Relaxed surfaces of Li2BeI4 (Pnma)

Miller indices refer to the conventional cell with roughly a = 14.3 Å, b = 8.4 Å, c = 6.8 Å. A slab's termination, or an adsorbate's site, needn't be the most stable one. Unless it was free, the lattice is the bulk crystal's, which may come from another functional.

A (100) slab (4 Be, 16 I and 8 Li atoms), relaxed in r2SCAN+rVV10 with the first 12 atoms held:
28
Lattice="6.7712 0 0 0 8.425 0 0 0 28.3498" pbc="T T F"
I 5.12 6.319 11.572
Be 0.736 2.106 11.813
I 5.114 2.106 11.854
I 1.679 0.161 12.946
I 1.679 4.052 12.946
Li 0.044 6.319 13.987
Li 3.43 2.106 14.363
I 5.065 4.373 15.404
I 5.065 8.264 15.404
I 1.728 6.319 16.496
Be 4.121 6.319 16.537
I 1.734 2.106 16.778
I 4.94 4.408 8.096
I 4.94 8.23 8.096
Li 5.77 2.106 9.133
I 1.505 6.319 9.086
Be 5.903 6.319 9.252
I 1.669 2.106 9.558
Li 3.164 4.462 10.416
Li 3.164 8.175 10.416
Li 6.549 0.25 17.933
Li 6.549 3.963 17.933
I 5.055 6.319 18.791
Be 2.518 2.106 19.098
Li 2.384 6.319 19.217
I 4.891 2.106 19.264
I 1.554 0.195 20.254
I 1.554 4.017 20.254

A (100) slab (4 Be, 16 I and 8 Li atoms), relaxed in r2SCAN+rVV10:
28
Lattice="6.7712 0 0 0 8.425 0 0 0 29.1008" pbc="T T F"
Li 6.72 6.319 7.838
I 5.038 4.334 8.474
I 5.038 8.303 8.474
Be 4.223 6.319 9.621
I 1.813 6.319 9.747
I 1.738 2.106 9.929
Li 6.741 0.113 10.954
Li 6.741 4.1 10.954
I 5.103 6.319 11.89
Be 2.612 2.106 12.17
I 5.019 2.106 12.249
I 1.701 0.162 13.339
I 1.701 4.05 13.339
Li 3.358 6.319 14.336
Li 6.744 2.106 14.765
I 5.087 4.375 15.761
I 5.087 8.263 15.761
I 1.634 6.319 16.852
Be 5.997 6.319 16.93
I 1.717 2.106 17.21
Li 3.355 4.325 18.147
Li 3.355 8.312 18.147
I 5.123 6.319 19.172
I 5.198 2.106 19.354
Be 0.838 2.106 19.48
I 1.652 0.122 20.627
I 1.652 4.091 20.627
Li 3.334 2.106 21.263

A (201) slab (12 Be, 48 I and 24 Li atoms), relaxed in r2SCAN+rVV10:
84
Lattice="8.425 0 0 0 19.8006 0 0 0 29.7535" pbc="T T F"
I 2.108 16.652 7.101
I 6.098 2.144 7.58
I 2.122 12.717 7.935
I 2.107 2.477 7.998
Li 8.156 3.661 8.076
Li 2.071 19.286 8.106
Be 2.116 14.988 8.777
I 4.415 9.325 9.394
Be 6.247 0.837 9.53
I 8.377 9.292 9.453
I 4.37 19.074 9.631
I 8.162 19.099 9.568
Li 0.294 12.051 10.045
Li 3.983 12.06 10.041
Be 2.189 3.698 10.122
I 4.044 5.227 10.122
I 0.21 5.21 10.206
Li 2.281 7.581 10.228
Li 6.318 16.913 10.212
I 0.154 15.067 10.303
I 4.091 15.055 10.297
Be 6.379 9.447 10.825
I 6.317 1.965 11.703
I 6.356 11.738 11.736
I 2.129 2.174 11.99
Li 6.175 4.931 12.07
I 2.137 11.987 12.202
Li 0.023 0.102 12.377
Li 4.196 0.097 12.415
Li 2.119 15.021 12.522
I 6.333 7.832 12.626
I 6.319 17.722 12.908
I 2.1 17.914 12.932
I 2.135 8.034 12.996
Be 2.129 10.297 13.905
I 4.371 4.696 14.438
I 8.282 4.685 14.411
I 4.383 14.574 14.485
I 8.26 14.576 14.473
Li 6.32 12.327 14.649
Be 6.319 16.048 14.612
Li 8.417 7.58 14.831
Li 4.204 7.59 14.923
Li 2.107 2.842 15.104
Be 2.107 18.922 15.141
I 0.17 0.596 15.268
I 4.047 0.593 15.28
I 0.158 10.473 15.316
I 4.07 10.484 15.343
Be 6.342 4.872 15.849
I 6.347 7.135 16.757
I 6.313 17.056 16.822
I 2.106 17.248 16.846
I 2.121 7.337 17.128
Li 6.331 0.148 17.232
Li 8.408 15.073 17.339
Li 4.236 15.067 17.376
I 6.349 3.183 17.551
Li 1.962 10.238 17.683
I 6.341 12.996 17.763
I 2.144 3.432 18.018
I 2.105 13.204 18.051
Be 2.166 5.723 18.929
I 4.367 0.102 19.451
I 8.303 0.115 19.457
Li 6.494 7.588 19.525
I 4.423 9.959 19.547
Li 2.105 18.057 19.541
I 8.256 9.943 19.632
Be 6.402 11.471 19.631
Li 4.506 3.119 19.708
Li 8.195 3.109 19.713
I 0.158 15.896 20.123
Be 2.034 14.332 20.223
I 3.95 15.871 20.186
I 4.164 5.878 20.3
I 0.203 5.845 20.36
Be 6.329 0.181 20.976
Li 6.283 15.684 21.647
Li 3.944 11.509 21.678
I 6.334 2.453 21.818
I 6.319 12.692 21.755
I 1.885 13.026 22.174
I 6.32 18.318 22.653

A (121) slab (12 Be, 48 I and 24 Li atoms), relaxed in r2SCAN+rVV10 with the first 30 atoms held:
84
Lattice="15.9493 0 0 5.7494 14.8816 0 0 0 25.0082" pbc="T T F"
I 15.884 4.642 10.612
I 18.612 14.538 10.924
I 10.807 14.472 11.189
I 8.919 0.678 11.344
I 0.939 0.95 11.415
Li 2.449 5.843 11.659
Li 5.249 13.272 11.704
Be 11.011 8.041 11.827
I 11.788 10.348 11.9
I 19.768 10.623 11.964
I 7.763 11.722 12.07
I 15.907 11.657 12.334
Be 16.111 3.026 12.427
Li 3.524 1.719 12.504
Li 11.499 1.719 12.504
Li 6.399 9.16 12.504
Li 14.374 9.16 12.504
Be 6.887 0.413 12.581
I 12.84 6.664 12.674
I 5.035 6.598 12.939
I 8.979 7.698 13.044
I 16.959 7.972 13.108
Be 17.736 10.28 13.182
Li 7.549 5.048 13.304
Li 10.349 12.478 13.349
I 6.109 2.488 13.593
I 14.079 2.761 13.664
I 1.991 3.848 13.819
I 10.135 3.783 14.084
I 12.863 13.678 14.396
I 5.96 5.577 7.171
I 10.88 0.443 7.645
I 14.646 1.606 7.725
I 6.629 1.752 7.737
I 17.539 11.129 8.242
I 9.507 11.688 8.341
I 13.594 12.382 8.383
Li 11.562 14.071 8.57
Li 7.971 6.631 8.737
Be 5.942 3.844 8.794
I 5.707 12.607 8.858
Be 12.697 1.249 9.041
Li 9.122 2.209 9.013
Be 16.935 9.029 8.987
Li 16.793 2.477 9.134
Li 11.878 10.403 9.111
I 18.664 7.519 9.173
Li 4.116 10.214 9.168
I 10.784 7.498 9.429
I 14.726 8.467 9.409
I 6.731 8.961 9.552
Li 15.946 13.339 9.583
Be 7.544 11.297 9.657
I 11.814 3.357 10.02
I 3.822 3.557 9.977
Li 13.254 5.782 10.088
I 7.764 4.467 10.396
I 20.983 13.853 14.612
Li 15.493 12.539 14.92
I 11.184 0.082 14.988
I 8.976 14.763 15.032
Li 12.801 4.981 15.425
Be 5.254 7.024 15.351
I 6.067 9.359 15.456
I 14.021 9.854 15.599
I 17.963 10.823 15.579
Li 8.682 8.107 15.84
I 10.083 10.801 15.835
Li 6.205 0.962 15.874
Li 16.87 7.917 15.897
Li 13.875 1.229 15.996
Be 10.301 2.19 15.968
Be 11.812 9.291 16.021
I 7.091 5.713 16.15
Be 6.856 14.477 16.214
Li 4.827 11.689 16.271
Li 17.185 4.249 16.438
I 15.154 5.938 16.625
I 3.291 6.632 16.667
I 11.208 7.191 16.767
I 16.369 1.687 17.271
I 8.352 1.833 17.283
I 12.117 2.996 17.363
I 6.837 12.743 17.837

A (211) slab (12 Be, 48 I and 24 Li atoms), relaxed in r2SCAN+rVV10 with the first 35 atoms held:
84
Lattice="10.8088 0 0 -2.325 17.8911 0 0 0 28.0705" pbc="T T F"
I 5.759 16.833 11.401
I 8.703 6.178 11.89
I 2.152 15.136 11.873
Li 0 0 12.14
Li -1.163 8.946 12.14
I 6.331 2.755 12.408
I -0.219 11.713 12.391
I 2.724 1.058 12.879
I 6.922 9.971 12.924
Be 4.26 15.765 12.931
Li 2.573 12.468 13.122
Li 7.977 12.771 13.344
I 4.849 6.594 13.65
I -1.77 15.501 13.702
I 5.186 13.698 13.841
I 0.927 4.74 13.858
Be 9.628 5.94 14.136
Li 2.121 7.389 14.271
Li 0.958 16.334 14.271
Be 5.423 8.837 14.406
I 9.865 1.08 14.701
I 3.315 10.037 14.684
I 3.687 17.167 14.84
I -0.607 8.183 14.892
Li 7.074 2.006 15.198
Li 1.669 2.309 15.419
I 8.129 4.806 15.618
Be 8.465 16.903 15.61
I 1.518 13.719 15.663
I 8.719 12.022 16.134
I 4.461 3.064 16.151
Li 5.404 5.832 16.402
Li 4.242 14.777 16.402
I 6.348 8.599 16.652
I -0.236 17.532 16.669
I 1.56 2.113 7.035
I 8.879 0.154 7.51
Li 4.076 2.923 8.11
I 6.638 4.073 8.241
Be 0.095 1.048 8.529
I 0.364 13.142 8.579
Li 7.08 15.786 9.196
I 9.101 9.792 9.33
Li 1.142 15.689 9.368
I 4.801 0.568 9.481
Li 7.474 1.787 9.502
I 5.199 7.855 9.473
I -1.275 16.909 9.65
Be -1.087 12.007 10.077
Li 6.453 10.401 10.168
I 10.155 2.416 10.446
I 7.548 13.19 10.356
I 3.241 4.135 10.5
Be 3.454 8.98 10.467
I 3.639 11.276 10.546
Li 5.987 5.164 10.708
Li 0.514 4.886 11.121
I 1.562 7.881 11.239
Be 4.265 2.072 11.363
I 6.952 15.846 17.117
I 2.627 6.831 17.275
Li 9.326 9.164 17.319
Be 0.023 12.683 17.255
Li 3.326 9.524 17.416
I 0.502 3.519 17.836
I 4.935 12.274 18.044
I 7.53 1.619 18.118
I 0.859 10.613 18.197
Be 5.377 2.787 18.426
Li 8.59 4.447 18.369
Li 7.748 13.483 18.429
Be 1.061 5.722 18.828
I 9.761 6.947 19.018
I 3.379 15.814 19.052
I 5.942 4.979 19.217
I -0.478 14.117 19.152
Li -0.149 17.068 19.394
Be 4.787 14.066 19.519
Li 6.308 17.228 19.56
I 4.003 1.504 19.925
Li 1.509 2.674 20.285
I 0.107 0.269 20.735
I 1.959 5.313 20.965
I 6.494 14.365 21.009
